Relaxed structures from a DFT study of C on O's site in a stack of amorphous HfO2 between TiN(001) electrodes with 5.2 more O per nm²

They can include metastable forms and reference structures, such as a clean host or a free molecule. Learned potentials proposed many of the starting structures, and made any amorphous part.

A periodic cell (CHf53N65O117Ti65), relaxed in r2SCAN:
301
Lattice="10.79 0 0 0 10.79 0 0.7237 -0.3621 28.615" pbc="T T T"
Ti 1.778 1.534 0.002
Ti 0.954 5.612 0.002
Ti 5.2 6.488 0.005
N 2.114 10.22 0.015
Ti 4.363 10.683 0.032
Ti 10.107 3.131 0.144
Ti 3.435 3.985 0.095
N 9.685 5.216 0.081
N 3.006 6.081 0.094
N 7.228 6.894 0.118
Ti 2.526 8.138 0.095
N 4.778 8.582 0.144
N 8.876 9.405 0.102
N 6.365 0.292 0.17
N 3.866 1.922 0.158
N 7.992 2.709 0.2
N 1.369 3.563 0.213
N 5.553 4.433 0.196
N 0.535 7.717 0.177
N 10.509 1.117 0.267
Ti 6.418 0.287 2.229
N 8.447 0.681 2.231
N 1.802 1.51 2.209
Ti 3.899 1.927 2.247
N 5.951 2.346 2.179
Ti 8.003 2.736 2.238
N 10.095 3.172 2.224
N 3.466 4.009 2.2
Ti 5.564 4.424 2.248
N 7.626 4.833 2.196
N 0.966 5.666 2.206
Ti 3.032 6.091 2.232
N 5.135 6.507 2.185
Ti 7.235 6.916 2.231
N 9.275 7.331 2.173
Ti 0.512 7.766 2.223
N 2.626 8.169 2.178
Ti 4.747 8.589 2.201
N 6.811 8.994 2.164
Ti 8.888 9.419 2.216
N 0.136 9.818 2.24
Ti 2.159 10.226 2.206
N 4.289 10.646 2.168
Ti 10.486 1.062 2.264
Ti 1.391 3.577 2.278
Ti 9.68 5.266 2.259
N 6.381 0.283 4.345
N 3.889 1.94 4.343
N 8.037 2.769 4.349
Ti 10.106 3.186 4.323
Ti 3.473 4.014 4.3
N 5.549 4.428 4.333
N 3.057 6.093 4.326
Ti 5.138 6.51 4.343
N 7.217 6.928 4.314
N 0.565 7.76 4.345
Ti 2.65 8.182 4.326
N 4.727 8.588 4.307
Ti 6.798 9.01 4.302
N 8.869 9.42 4.337
N 2.228 10.247 4.317
Ti 4.306 10.658 4.297
Ti 8.453 0.698 4.374
N 10.523 1.114 4.368
Ti 1.813 1.519 4.358
Ti 5.964 2.349 4.351
N 1.396 3.606 4.364
Ti 7.634 4.847 4.352
N 9.699 5.269 4.352
Ti 0.971 5.686 4.354
Ti 9.286 7.349 4.357
Ti 0.143 9.835 4.401
Ti 3.906 1.949 6.447
Ti 5.558 4.408 6.42
Ti 9.718 5.258 6.45
Ti 3.052 6.064 6.418
N 5.148 6.511 6.439
Ti 7.231 6.971 6.405
Ti 4.766 8.622 6.407
N 6.803 9.015 6.446
Ti 2.262 10.285 6.438
Ti 6.38 0.275 6.463
N 8.458 0.714 6.511
Ti 10.527 1.148 6.464
N 1.821 1.549 6.508
N 5.978 2.351 6.493
Ti 8.06 2.762 6.452
N 10.124 3.209 6.489
Ti 1.404 3.619 6.451
N 3.483 4.017 6.473
N 7.636 4.859 6.48
N 0.985 5.7 6.503
N 9.297 7.368 6.496
Ti 0.576 7.786 6.468
N 2.665 8.185 6.451
Ti 8.838 9.456 6.457
N 10.953 9.856 6.524
N 4.322 10.671 6.454
N 3.897 1.953 8.493
N 8.043 2.804 8.504
N 5.592 4.402 8.53
N 3.06 6.073 8.461
Ti 5.178 6.474 8.508
N 7.205 6.965 8.458
Ti 2.749 8.219 8.507
N 4.783 8.603 8.532
N 2.27 10.272 8.493
N 6.392 0.277 8.568
N 10.562 1.164 8.56
N 1.422 3.636 8.573
Ti 7.662 4.861 8.605
N 9.69 5.315 8.562
N 8.842 9.457 8.551
Ti 10.968 9.907 8.636
Ti 1.832 1.566 8.665
Ti 5.994 2.354 8.708
Ti 1.03 5.692 8.696
Ti 9.202 7.44 8.656
N 0.638 7.848 8.657
Ti 8.463 0.722 8.81
Ti 3.462 4.023 8.826
Ti 4.326 -0.075 8.882
Ti 10.127 3.209 8.906
Ti 6.744 8.963 8.985
O 5.117 6.179 10.383
O 2.962 8.164 10.438
O 7.661 4.979 10.538
O 0.758 5.938 10.547
O 9.107 7.452 10.529
O 4.294 0.15 10.644
O 8.609 0.962 10.578
O 5.792 2.441 10.57
O 10.004 3.516 10.64
O 3.728 3.832 10.627
O 11.001 9.875 10.626
O 2.003 1.515 10.668
O 6.554 8.623 10.799
Hf 1.046 8.006 11.065
Hf 5.817 4.41 11.241
Hf 9.593 5.46 11.267
Hf 4.671 7.8 11.497
Hf 3.961 1.9 11.655
Hf 1.041 0.464 12.023
Hf 8.435 1.534 12.449
O 10.548 7.342 12.417
Hf 8.418 8.46 12.382
O 7.295 3.14 12.548
O 1.664 9.4 12.57
O 7.748 10.403 12.604
O 2.932 7.055 12.719
O 5.398 6.162 12.818
O 4.789 3.686 12.93
O 4.476 9.184 12.921
O 10.451 1.684 12.973
O 8.311 6.449 12.952
O 10.199 4.755 13.091
O 2.557 1.244 13.192
O 5.196 1.202 13.227
O 2.246 4.02 13.325
O 6.803 8.304 13.636
Hf 3.587 5.402 13.729
Hf 6.02 10.217 13.858
Hf 0.57 3.458 14.119
Hf 2.792 8.719 14.129
Hf 10.191 6.565 14.196
O 9.482 8.804 14.166
Hf 6.162 2.932 14.329
Hf 6.75 6.401 14.404
O 7.496 1.293 14.457
O 7.431 4.52 14.745
O 0.964 7.844 14.869
O 0.893 5.398 15.095
O 4.177 10.021 15.142
O 1.633 10.308 15.082
Hf 3.005 1.089 15.242
O 5.002 5.089 15.232
O 3.267 6.857 15.314
O 9.992 3.578 15.709
O 8.729 6.551 15.697
Hf 10.675 9.419 15.723
O 9.992 0.842 15.764
O 4.677 2.291 15.771
O 1.666 2.565 15.793
O 6.566 10.013 15.832
O 6.297 7.195 16.29
Hf 7.876 0.695 16.433
O 7.223 2.756 16.521
Hf 8.492 4.552 16.496
Hf 1.425 6.639 16.628
C 10.639 1.179 16.855
O 8.888 9.631 16.923
Hf 4.558 6.264 16.962
O 3.375 0.388 17.189
O 11.03 8.13 17.238
Hf 4.897 9.753 17.153
O 11.207 0.12 17.424
O 3.809 8.133 17.416
Hf 0.488 3.275 17.496
O 10.822 5.401 17.522
Hf 7.87 7.971 17.479
Hf 5.508 2.678 17.623
O 6.246 0.696 17.819
O 2.78 5.569 17.782
O 5.779 4.674 17.887
O 8.897 1.109 18.199
O 9.165 3.643 18.151
O 8.196 6.062 18.277
O 6.299 8.742 18.425
O 1.65 2.115 18.705
Hf 2.571 0.353 19.019
O 4.485 1.946 19.243
Hf 9.931 10.391 19.153
O 8.804 8.688 19.328
Hf 9.997 5.634 19.405
O 4.797 6.387 19.352
O 4.433 10.107 19.372
O 6.794 2.819 19.512
O 1.175 9.752 19.583
O 10.905 3.849 19.654
Hf 6.661 5.253 19.74
O 1.02 6.602 19.74
Hf 8.795 2.576 19.848
Hf 6.165 0.534 19.919
Hf 2.888 5.902 20.008
O 2.859 3.924 20.188
O 10.486 1.301 20.305
Hf 5.083 8.244 20.285
O 8.151 0.571 20.468
O 7.012 7.089 20.486
O 8.522 4.686 20.572
O 3.016 7.938 20.733
O 2.755 1.132 20.878
Hf 1.239 2.641 20.898
Hf 0.873 8.242 21.011
Hf 4.356 2.876 21.07
O 9.841 6.992 21.243
O 6.373 9.597 21.171
Hf 8.331 8.441 21.323
O 10.107 9.642 21.256
O 5.554 4.508 21.396
O 5.537 1.313 21.685
O 8.97 2.657 21.993
O 11.33 4.171 22.12
O 2.855 5.814 22.105
O 5.15 7.257 22.142
Hf 9.581 0.713 22.281
O 3.907 9.859 22.391
O 0.768 1.249 22.591
O 2.916 2.85 22.551
Hf 9.383 4.623 22.712
O 8.176 10.027 22.841
Hf 2.756 0.664 22.934
O 1.361 8.242 22.948
Hf 5.835 -0.261 23.141
O 7.758 5.82 23.083
Hf 3.442 7.752 23.119
Hf 5.868 5.472 23.262
Hf 1.966 4.657 23.542
O 4.327 1.087 24.182
O 10.811 5.655 24.151
O 6.975 0.982 24.29
O 6.41 3.664 24.335
O 9.6 0.942 24.388
O 3.928 4.407 24.398
O 6.528 9.108 24.416
O 9.292 3.672 24.45
O 1.83 -0.067 24.574
O 2.396 6.532 24.61
O 4.962 6.722 24.576
O 9.712 8.687 24.553
O 3.963 9.001 24.692
O 1.175 3.226 24.821
Hf 11.236 7.585 24.949
Hf 8.323 9.994 25.052
Hf 4.877 2.749 25.241
Hf 7.947 2.415 25.336
Hf 11.383 1.345 25.415
Hf 10.483 4.548 26.004
Hf 5.579 8.226 26.007
Hf 3.691 5.725 26.126
Hf 2.963 9.886 26.158
O 1.271 8.765 26.407
O 8.28 0.749 26.55
O 6.302 2.332 26.641
O 10.208 6.624 26.56
O 2.361 1.053 26.735
O 8.498 4.192 26.72
O 1.693 5.195 26.737
O 7.519 8.757 26.683
O 10.497 -0.158 26.767
O 10.634 2.641 26.843
O 4.089 3.77 26.799
O 5.704 6.223 26.797
O 3.609 7.758 26.818
O 4.951 10.113 26.77
Ti 11.427 9.561 28.149
Ti 9.161 0.406 28.183
Ti 10.021 6.891 28.441
Ti 6.634 1.99 28.52
Ti 8.312 4.437 28.52
Ti 7.56 8.645 28.568

A periodic cell (Hf53N65O118Ti65), relaxed in r2SCAN:
301
Lattice="10.79 0 0 0 10.79 0 0.7237 -0.3621 28.615" pbc="T T T"
Ti 5.193 6.5 0.013
N 2.118 10.232 0.015
Ti 4.359 10.686 0.027
Ti 10.113 3.135 0.142
Ti 3.434 3.996 0.101
N 9.682 5.221 0.087
N 3.003 6.099 0.096
N 7.224 6.904 0.133
Ti 2.528 8.161 0.081
N 8.877 9.415 0.102
N 6.364 0.3 0.177
N 3.867 1.93 0.163
N 7.988 2.712 0.205
N 1.369 3.57 0.218
N 5.549 4.435 0.205
N 0.534 7.73 0.172
N 4.774 8.59 0.16
N 10.51 1.122 0.268
Ti 6.413 0.295 2.239
N 8.444 0.688 2.247
N 1.802 1.517 2.214
N 5.95 2.353 2.196
Ti 7.999 2.741 2.244
N 10.093 3.179 2.228
N 3.465 4.019 2.209
N 7.623 4.84 2.211
N 0.964 5.676 2.206
Ti 3.031 6.107 2.236
N 5.133 6.514 2.203
Ti 7.23 6.924 2.243
N 9.271 7.339 2.187
Ti 0.512 7.777 2.221
N 2.625 8.179 2.176
Ti 4.744 8.6 2.216
N 6.808 9.002 2.186
Ti 8.885 9.428 2.224
Ti 2.161 10.234 2.213
N 4.289 10.655 2.18
Ti 10.485 1.068 2.266
Ti 3.901 1.932 2.256
Ti 1.389 3.585 2.282
Ti 5.564 4.428 2.26
Ti 9.676 5.272 2.264
N 0.134 9.826 2.251
Ti 10.102 3.193 4.329
Ti 3.474 4.022 4.312
N 3.057 6.101 4.337
N 7.213 6.935 4.339
N 0.561 7.767 4.343
Ti 2.645 8.187 4.337
N 4.723 8.595 4.335
Ti 6.796 9.015 4.336
N 8.863 9.428 4.346
N 2.225 10.255 4.323
Ti 4.306 10.666 4.316
N 6.377 0.29 4.36
Ti 8.444 0.707 4.385
N 10.519 1.123 4.371
Ti 1.813 1.528 4.363
N 3.888 1.948 4.356
Ti 5.96 2.359 4.373
N 8.033 2.778 4.363
N 1.396 3.612 4.366
N 5.548 4.437 4.355
Ti 7.629 4.854 4.362
N 9.696 5.275 4.355
Ti 0.97 5.693 4.352
Ti 5.138 6.52 4.368
Ti 9.283 7.355 4.375
Ti 0.135 9.843 4.406
Ti 1.406 3.616 6.447
Ti 5.562 4.428 6.448
Ti 3.068 6.067 6.431
Ti 7.227 6.965 6.444
Ti 4.755 8.616 6.436
Ti 2.256 10.299 6.442
Ti 6.372 0.293 6.481
N 8.451 0.725 6.522
Ti 10.518 1.164 6.464
N 1.819 1.556 6.514
Ti 3.906 1.961 6.462
N 5.973 2.366 6.522
Ti 8.05 2.776 6.474
N 10.121 3.214 6.495
N 3.487 4.023 6.488
N 7.632 4.867 6.506
Ti 9.706 5.254 6.455
N 0.986 5.702 6.49
N 5.148 6.52 6.485
N 9.292 7.373 6.519
Ti 0.567 7.79 6.465
N 2.657 8.19 6.45
N 6.793 9.02 6.502
Ti 8.832 9.465 6.462
N 10.942 9.868 6.521
N 4.318 10.674 6.48
N 3.893 1.955 8.526
N 8.044 2.814 8.531
N 9.69 5.308 8.538
N 3.067 6.07 8.473
N 7.235 6.959 8.504
Ti 2.68 8.231 8.501
N 2.253 10.282 8.485
N 6.388 0.29 8.576
N 10.549 1.181 8.565
N 1.423 3.628 8.568
N 5.598 4.425 8.625
Ti 5.171 6.459 8.594
N 0.601 7.854 8.62
N 8.847 9.465 8.567
Ti 10.924 9.944 8.617
Ti 1.836 1.562 8.681
Ti 7.691 4.882 8.671
Ti 1.038 5.661 8.662
Ti 9.247 7.435 8.652
N 4.756 8.601 8.683
Ti 8.449 0.746 8.835
Ti 5.981 2.36 8.761
Ti 4.323 -0.075 8.88
Ti 10.132 3.208 8.913
Ti 3.462 4.026 8.862
Ti 6.811 8.994 8.911
O 2.742 8.179 10.4
O 0.76 5.866 10.456
O 5.132 6.328 10.506
O 8.539 0.97 10.605
O 5.755 2.39 10.622
O 7.723 4.987 10.601
O 10.913 9.939 10.615
O 4.288 0.05 10.665
O 2.012 1.459 10.675
O 10.05 3.497 10.658
O 3.72 3.848 10.656
O 9.368 7.51 10.659
O 6.695 8.695 10.758
Hf 0.826 8.003 10.992
Hf 4.602 8.183 11.175
Hf 5.853 4.438 11.284
Hf 9.708 5.392 11.396
Hf 3.916 1.908 11.677
Hf 0.999 0.42 12.048
Hf 8.285 8.48 12.351
Hf 8.39 1.515 12.485
O 11.011 6.926 12.499
O 1.67 9.342 12.502
O 7.229 3.107 12.61
O 3.404 7.089 12.648
O 7.663 10.409 12.655
O 4.551 9.294 12.813
O 10.383 1.628 12.942
O 4.699 3.51 12.941
O 5.754 5.738 12.893
O 8.47 6.497 12.978
O 2.324 1.56 13.195
O 2.15 4.32 13.185
O 10.13 4.604 13.252
O 4.826 1.077 13.523
Hf 3.745 5.367 13.642
O 6.776 8.25 13.681
Hf 2.897 8.616 14.011
O 9.622 8.781 13.994
Hf 6.023 10.189 13.985
Hf 0.74 3.373 14.068
Hf 10.274 6.556 14.238
Hf 6.173 3.028 14.434
O 7.37 1.239 14.497
Hf 6.893 6.328 14.457
O 7.614 4.469 14.84
O 1.09 7.854 14.867
O 1.74 10.345 14.913
Hf 3.204 1.06 15.08
O 5.088 4.904 15.246
O 3.323 6.696 15.221
O 4.226 9.758 15.16
O 0.86 5.377 15.259
O 10.027 0.794 15.621
Hf 10.782 9.481 15.639
O 2.038 2.764 15.655
O 8.724 6.588 15.735
O 4.792 2.238 15.87
O 10.245 3.401 15.968
O 6.594 9.906 15.968
O 6.2 7.127 16.287
Hf 7.945 0.717 16.483
Hf 8.755 4.53 16.547
O 11.031 1.184 16.584
O 7.317 2.748 16.553
Hf 1.53 6.768 16.642
Hf 4.559 6.091 16.933
O 8.981 9.69 16.867
O 3.421 0.316 17.088
O 11.054 8.18 17.174
Hf 4.796 9.569 17.184
Hf 1.103 3.639 17.3
O 0.559 0.023 17.401
O 3.532 7.92 17.352
Hf 7.808 8.099 17.401
O 10.691 5.432 17.534
O 2.634 5.187 17.58
Hf 5.609 2.613 17.677
O 6.34 0.639 17.914
O 5.711 4.617 17.942
O 8.987 1.306 18.174
O 8.249 6.455 18.428
O 6.146 8.591 18.427
O 8.39 4.125 18.457
O 1.677 2.195 18.559
Hf 2.57 0.405 18.911
Hf 9.954 10.505 19.066
O 4.417 1.881 19.2
O 4.715 6.372 19.301
O 8.6 8.99 19.253
O 4.363 10.044 19.329
Hf 9.935 5.693 19.433
O 10.699 3.764 19.473
O 1.193 9.774 19.496
O 6.653 2.722 19.737
Hf 6.777 5.272 19.683
O 1.055 6.586 19.671
Hf 8.768 2.629 19.841
Hf 6.127 0.538 19.998
O 2.814 3.927 20.148
Hf 2.889 5.908 20.099
O 10.471 1.342 20.292
Hf 5.074 8.214 20.294
O 8.116 0.617 20.495
O 6.958 7.119 20.557
O 8.528 4.782 20.748
O 2.619 1.169 20.803
Hf 1.176 2.701 20.796
O 2.996 7.937 20.773
Hf 0.856 8.293 20.941
Hf 4.388 2.902 20.993
O 9.829 7.148 21.069
Hf 8.295 8.582 21.219
O 6.284 9.619 21.247
O 10.139 9.716 21.154
O 5.533 4.566 21.362
O 5.313 1.256 21.76
O 8.935 2.666 21.997
O 11.3 4.24 22.031
O 2.854 5.81 22.12
Hf 9.564 0.718 22.24
O 5.089 7.272 22.171
O 3.711 9.885 22.379
O 2.928 2.904 22.51
O 0.72 1.338 22.598
Hf 9.344 4.598 22.748
O 8.304 9.967 22.824
Hf 2.678 0.774 22.861
O 1.282 8.2 22.91
Hf 3.367 7.774 23.091
Hf 5.85 5.496 23.234
O 7.744 5.794 23.184
Hf 5.582 10.45 23.274
Hf 1.932 4.639 23.53
O 10.795 5.627 24.162
O 6.898 0.908 24.263
O 4.214 1.074 24.259
O 6.348 3.626 24.303
O 9.55 0.946 24.373
O 3.869 4.42 24.418
O 6.575 9.051 24.383
O 1.799 -0.054 24.534
O 9.272 3.626 24.485
O 2.38 6.564 24.599
O 4.943 6.718 24.593
O 9.718 8.677 24.622
O 4.096 9.094 24.611
O 1.159 3.213 24.797
Hf 11.23 7.57 24.955
Hf 8.317 9.986 24.999
Hf 4.809 2.761 25.237
Hf 7.874 2.373 25.272
Hf 11.343 1.331 25.38
Hf 10.457 4.532 26.014
Hf 5.604 8.218 25.994
Hf 3.683 5.747 26.116
Hf 2.983 9.929 26.095
O 1.298 8.796 26.38
O 8.26 0.758 26.539
O 6.265 2.326 26.622
O 10.202 6.619 26.573
O 2.358 1.047 26.727
O 8.483 4.19 26.733
O 1.685 5.206 26.732
O 7.517 8.762 26.693
O 10.492 -0.142 26.758
O 4.085 3.796 26.813
O 5.704 6.232 26.811
O 3.619 7.8 26.78
O 4.963 10.12 26.766
O 10.665 2.641 26.853
Ti 11.43 9.577 28.121
Ti 9.145 0.42 28.163
Ti 10.018 6.899 28.438
Ti 6.623 1.996 28.487
Ti 8.308 4.438 28.521
Ti 2.503 1.173 28.609
Ti 1.676 5.264 28.611
Ti 7.562 8.652 28.563

A periodic cell (CHf53N65O117Ti65), relaxed in HSE06:
301
Lattice="10.79 0 0 0 10.79 0 0.7237 -0.3621 28.615" pbc="T T T"
Ti 1.741 1.545 0.046
Ti 3.386 3.966 0.048
Ti 0.931 5.579 0.026
Ti 5.173 6.488 0.039
Ti 10.079 3.114 0.116
N 9.669 5.219 0.112
N 2.974 6.082 0.145
N 7.198 6.893 0.146
Ti 2.429 8.151 0.082
N 8.84 9.384 0.148
N 2.065 10.197 0.055
Ti 4.371 10.682 0.065
N 6.328 0.295 0.21
N 3.844 1.921 0.177
N 7.955 2.725 0.217
N 1.331 3.552 0.214
N 5.52 4.446 0.241
N 0.513 7.705 0.2
N 4.762 8.601 0.194
N 10.42 1.103 0.259
N 8.398 0.668 2.236
N 1.752 1.492 2.2
N 5.907 2.338 2.181
Ti 7.922 2.739 2.248
N 10.053 3.162 2.206
N 3.417 3.997 2.196
N 7.584 4.828 2.202
N 0.927 5.646 2.198
N 5.088 6.504 2.207
N 9.224 7.31 2.2
N 2.575 8.166 2.165
Ti 4.684 8.61 2.221
N 6.764 8.981 2.208
Ti 8.864 9.39 2.243
N 0.076 9.81 2.245
Ti 2.067 10.186 2.225
N 4.245 10.639 2.176
Ti 6.4 0.316 2.253
Ti 10.385 1.049 2.263
Ti 3.908 1.895 2.267
Ti 1.372 3.577 2.299
Ti 5.498 4.382 2.268
Ti 9.661 5.262 2.272
Ti 2.962 6.111 2.252
Ti 7.202 6.885 2.276
Ti 0.468 7.743 2.251
N 6.316 0.261 4.347
Ti 1.734 1.526 4.318
N 3.825 1.926 4.341
Ti 5.902 2.344 4.341
N 7.984 2.746 4.347
Ti 10.073 3.119 4.322
Ti 3.393 3.986 4.311
N 5.497 4.412 4.341
Ti 7.59 4.861 4.337
N 9.634 5.243 4.339
Ti 0.892 5.617 4.316
N 2.999 6.065 4.316
Ti 5.12 6.503 4.341
N 7.158 6.906 4.316
N 0.5 7.739 4.343
Ti 2.617 8.156 4.322
N 4.658 8.569 4.309
Ti 6.71 8.952 4.346
N 8.802 9.402 4.339
N 2.17 10.23 4.309
Ti 4.229 10.642 4.292
Ti 8.407 0.65 4.374
N 10.461 1.088 4.351
N 1.333 3.583 4.355
Ti 9.178 7.354 4.37
Ti 10.88 9.863 4.385
Ti 10.439 1.124 6.432
Ti 3.86 1.886 6.434
Ti 7.948 2.732 6.447
Ti 1.37 3.591 6.405
Ti 5.475 4.318 6.403
Ti 9.673 5.22 6.421
Ti 2.945 6.075 6.388
N 5.072 6.481 6.429
Ti 7.166 6.889 6.369
Ti 0.521 7.738 6.434
Ti 4.622 8.648 6.382
Ti 8.798 9.429 6.436
Ti 2.165 10.236 6.411
N 4.24 10.645 6.433
Ti 6.31 0.309 6.459
N 8.386 0.682 6.503
N 1.752 1.519 6.477
N 5.899 2.322 6.496
N 10.057 3.171 6.456
N 3.414 3.985 6.467
N 7.564 4.822 6.467
N 0.916 5.654 6.467
N 9.217 7.335 6.488
N 2.582 8.163 6.459
N 6.716 8.984 6.486
N 10.88 9.829 6.501
N 9.614 5.26 8.447
N 2.956 6.05 8.408
N 7.147 6.894 8.443
N 6.297 0.267 8.549
N 10.486 1.115 8.504
N 3.818 1.929 8.477
N 7.957 2.753 8.481
N 1.354 3.601 8.525
N 5.53 4.369 8.507
Ti 5.114 6.449 8.461
N 0.521 7.782 8.526
N 4.611 8.57 8.486
N 8.767 9.407 8.525
N 2.187 10.248 8.473
Ti 7.606 4.862 8.644
Ti 9.131 7.391 8.599
Ti 2.655 8.142 8.563
Ti 10.945 9.894 8.614
Ti 0.932 5.623 8.68
Ti 6.618 8.918 8.716
Ti 8.401 0.65 8.794
Ti 1.741 1.557 8.78
Ti 5.923 2.329 8.793
Ti 10.055 3.156 8.825
Ti 3.378 3.972 8.787
Ti 4.187 -0.052 8.977
O 4.956 6.173 10.307
O 8.61 0.802 10.535
O 9.96 3.443 10.522
O 7.588 4.915 10.55
O 0.652 5.822 10.45
O 9.284 7.377 10.529
O 2.631 8.008 10.46
O 11.039 9.833 10.494
O 5.703 2.456 10.575
O 3.647 3.834 10.59
O 6.324 8.523 10.567
O 4.114 0.248 10.679
O 1.841 1.507 10.699
Hf 5.681 4.466 11.194
Hf 0.624 7.878 11.176
Hf 9.629 5.252 11.508
Hf 4.347 7.648 11.529
Hf 3.702 2.043 11.893
Hf 7.875 8.398 11.876
Hf 0.972 0.228 12.039
O 7.244 10.339 12.364
Hf 8.407 1.202 12.461
O 7.339 2.788 12.617
O 10.869 6.635 12.643
O 1.559 9.165 12.619
O 5.443 6.096 12.682
O 9.634 8.969 12.659
O 8.286 6.471 12.806
O 2.97 6.858 12.841
O 10.413 1.356 13.02
O 2.371 3.524 12.998
O 4.854 3.627 12.952
O 4.469 9.037 12.961
O 10.094 4.199 13.098
O 2.446 0.962 13.225
O 4.913 1.137 13.585
O 6.938 8.253 13.719
Hf 3.338 5.162 13.858
Hf 0.65 3.199 14.042
Hf 6.014 10.082 14
Hf 9.74 7.497 14.062
Hf 2.781 8.635 14.204
Hf 6.243 2.72 14.334
Hf 6.633 6.263 14.34
O 7.458 0.957 14.496
O 7.338 4.423 14.741
O 1.602 4.948 14.988
O 0.782 7.83 14.958
Hf 3.253 0.967 15.245
O 4.858 5.188 15.199
O 4.313 9.856 15.256
O 1.804 10.152 15.274
O 8.645 6.453 15.528
O 3.202 7.032 15.456
O 9.226 8.971 15.457
O 10.175 3.356 15.721
O 1.83 2.33 15.757
O 4.825 2.298 15.92
O 6.751 9.822 16.016
O 10.066 0.747 16.132
O 6.21 7.21 16.135
Hf 8.694 4.476 16.316
Hf 10.961 9.514 16.297
Hf 8.078 0.58 16.511
O 7.477 2.617 16.471
Hf 1.438 6.48 16.463
Hf 4.589 6.309 17.036
Hf 7.872 8.111 17.014
O 3.476 0.342 17.248
O 10.749 5.262 17.258
Hf 5.024 9.728 17.308
C 10.42 1.239 17.432
Hf 0.799 3.134 17.364
O 0.505 7.96 17.49
Hf 5.766 2.708 17.68
O 3.979 8.142 17.656
O 5.883 4.72 17.784
O 2.764 5.667 17.81
O 8.907 9.778 17.775
O 0.503 0.158 17.905
O 6.501 0.729 17.925
O 8.248 6.524 18.213
O 8.642 4.163 18.291
O 6.468 8.705 18.44
O 1.887 2.174 18.733
Hf 2.623 0.334 19.08
Hf 10.024 5.88 19.11
O 4.661 2.019 19.265
O 10.859 3.812 19.415
O 4.968 6.373 19.364
O 4.576 10.165 19.427
Hf 9.992 10.342 19.45
O 6.908 2.987 19.631
Hf 6.914 5.323 19.566
Hf 8.989 2.805 19.881
O 1.026 6.498 19.943
O 9.704 8.125 19.906
O 1.259 9.785 19.878
Hf 6.269 0.602 20
Hf 2.991 6.034 20.035
O 8.32 0.731 20.187
O 2.981 4.037 20.172
Hf 5.321 8.283 20.27
O 10.606 1.408 20.411
O 7.185 7.168 20.537
O 8.798 5 20.587
Hf 1.368 2.781 20.815
O 3.142 7.978 20.773
O 2.776 1.19 20.9
Hf 4.53 3.04 21.044
Hf 0.84 8.223 21.092
O 6.506 9.728 21.225
O 5.736 4.633 21.405
O 10.048 9.769 21.562
O 5.628 1.455 21.732
Hf 8.533 8.105 21.705
O 9.028 2.845 21.938
O 0.65 4.264 22.073
O 3.013 5.89 22.139
O 10.118 6.967 22.079
O 5.299 7.389 22.171
Hf 9.657 0.908 22.375
O 3.022 2.955 22.499
O 4.033 9.971 22.495
Hf 9.578 4.93 22.684
O 0.809 1.393 22.806
Hf 2.828 0.756 22.942
O 7.885 6.241 23.019
O 1.487 8.356 23.031
Hf 3.556 7.846 23.117
O 8.112 10.437 23.055
Hf 5.952 -0.056 23.195
Hf 6.027 5.651 23.212
Hf 2.099 4.71 23.517
O 4.309 1.22 24.224
O 10.967 5.71 24.227
O 6.792 1.42 24.39
O 9.344 3.886 24.432
O 6.548 3.981 24.4
O 3.977 4.438 24.44
O 9.577 1.146 24.507
O 9.688 8.719 24.5
O 1.893 -0.007 24.601
O 2.485 6.571 24.626
O 5.046 6.788 24.592
O 6.552 9.323 24.553
Hf 11.315 7.684 24.826
O 3.965 9.017 24.771
O 1.253 3.321 24.853
Hf 8.419 10.08 25.148
Hf 5.078 2.833 25.172
Hf 0.68 1.477 25.329
Hf 8.07 2.6 25.394
Hf 10.547 4.631 26.011
Hf 5.574 8.283 26.028
Hf 3.724 5.736 26.125
Hf 2.942 9.92 26.193
O 1.248 8.803 26.394
O 8.214 0.826 26.609
O 10.215 6.678 26.591
O 6.379 2.491 26.721
O 10.319 -0.258 26.774
O 2.245 1.038 26.808
O 10.607 2.671 26.818
O 4.135 3.761 26.805
O 8.535 4.276 26.765
O 1.723 5.22 26.786
O 7.531 8.754 26.753
O 4.923 10.144 26.837
O 5.685 6.262 26.856
O 3.598 7.769 26.872
Ti 11.324 9.59 28.111
Ti 9.067 0.414 28.2
Ti 9.982 6.895 28.402
Ti 6.592 2.057 28.506
Ti 8.309 4.48 28.552
Ti 7.54 8.591 28.588
